Relaxed crystal structures

Fe3AlO6 (R32), relaxed in r2SCAN+U:
{"group": "R32", "cell": {"a": 4.985, "c": 27.165}, "sites": [["Fe", "6c", 0, 0, 0.0508], ["Fe", "6c", 0, 0, 0.1981], ["Al", "6c", 0, 0, 0.3023], ["Fe", "6c", 0, 0, 0.4459], ["O", "9d", 0.676, 0, 0], ["O", "18f", 0.2972, -0.0006, 0.2525], ["O", "9e", 0.6958, 0, 0.5]]}

CoFe3O6 (C2), relaxed in r2SCAN+U:
{"group": "C2", "cell": {"a": 8.69, "b": 5.046, "c": 9.565, "beta": 106.67}, "sites": [["Co", "4c", 0.2013, 0, 0.0937], ["Fe", "4c", 0.0509, 0.0079, 0.6582], ["Fe", "4c", 0.0554, 0.5108, 0.1562], ["Fe", "4c", 0.1958, 0.5091, 0.5935], ["O", "2a", 0, 0.8162, 0], ["O", "2b", 0, 0.3129, 0.5], ["O", "4c", 0.0937, 0.6617, 0.7491], ["O", "4c", 0.1006, 0.1579, 0.2461], ["O", "4c", 0.1531, 0.8561, 0.5001], ["O", "4c", 0.1538, 0.3592, 0.9968], ["O", "4c", 0.2482, 0.1997, 0.7497]]}

Fe3AlO6 (R32), relaxed in PBE+U:
{"group": "R32", "cell": {"a": 5.034, "c": 27.458}, "sites": [["Fe", "6c", 0, 0, 0.0509], ["Fe", "6c", 0, 0, 0.1978], ["Al", "6c", 0, 0, 0.3024], ["Fe", "6c", 0, 0, 0.4456], ["O", "9d", 0.6753, 0, 0], ["O", "18f", 0.2976, -0.0001, 0.2526], ["O", "9e", 0.6955, 0, 0.5]]}
